Relaxed surfaces of NiPt4 (I4/m)

Miller indices refer to the conventional cell with roughly a = 6.2 Å, c = 3.9 Å. A slab's termination, or an adsorbate's site, needn't be the most stable one. Unless it was free, the lattice is the bulk crystal's, which may come from another functional.

A (121) slab with H2O added as an adsorbate (H2Ni8OPt32, net moment 19.4 μB), relaxed in r2SCAN with the first 20 atoms held:
43
Lattice="2.3848 6.8533 0 -9.4854 0 0 0 0 20.9681" pbc="T T F"
Pt -8.706 1.33 5.91
Pt -3.964 1.33 5.91
Pt -6.337 2.762 5.873
Pt -1.595 2.762 5.873
Ni -3.948 4.102 5.941
Ni 0.794 4.102 5.941
Pt -6.331 5.461 5.884
Pt -1.588 5.461 5.884
Pt -3.908 6.826 5.877
Pt 0.835 6.826 5.877
Pt -7.105 1.357 8.147
Pt -2.363 1.357 8.147
Pt -4.701 2.741 8.134
Pt 0.042 2.741 8.134
Pt -4.745 5.497 8.09
Pt -0.002 5.497 8.09
Ni -2.364 6.845 8.139
Ni 2.379 6.845 8.139
Pt -7.113 4.101 8.155
Pt -2.371 4.101 8.155
Pt -7.935 0.003 10.332
Pt -5.528 1.384 10.316
Pt -0.79 1.391 10.315
Ni -7.886 2.753 10.327
Ni -3.143 2.759 10.328
Pt -3.129 5.495 10.328
Pt 1.602 5.497 10.306
Pt -5.51 4.103 10.38
Pt -0.772 4.105 10.394
Pt -0.804 6.848 10.358
Pt -3.929 1.43 12.546
Ni -6.296 5.484 12.526
Pt -8.669 1.425 12.559
Pt -1.598 2.746 12.599
Pt -6.335 2.759 12.6
Pt -3.927 4.135 12.582
Pt 0.848 4.131 12.574
Pt -3.918 6.842 12.588
Pt 0.873 6.832 12.592
Ni -1.573 5.501 12.653
O -1.465 5.476 14.725
H -1.516 4.528 14.921
H -0.544 5.726 14.895
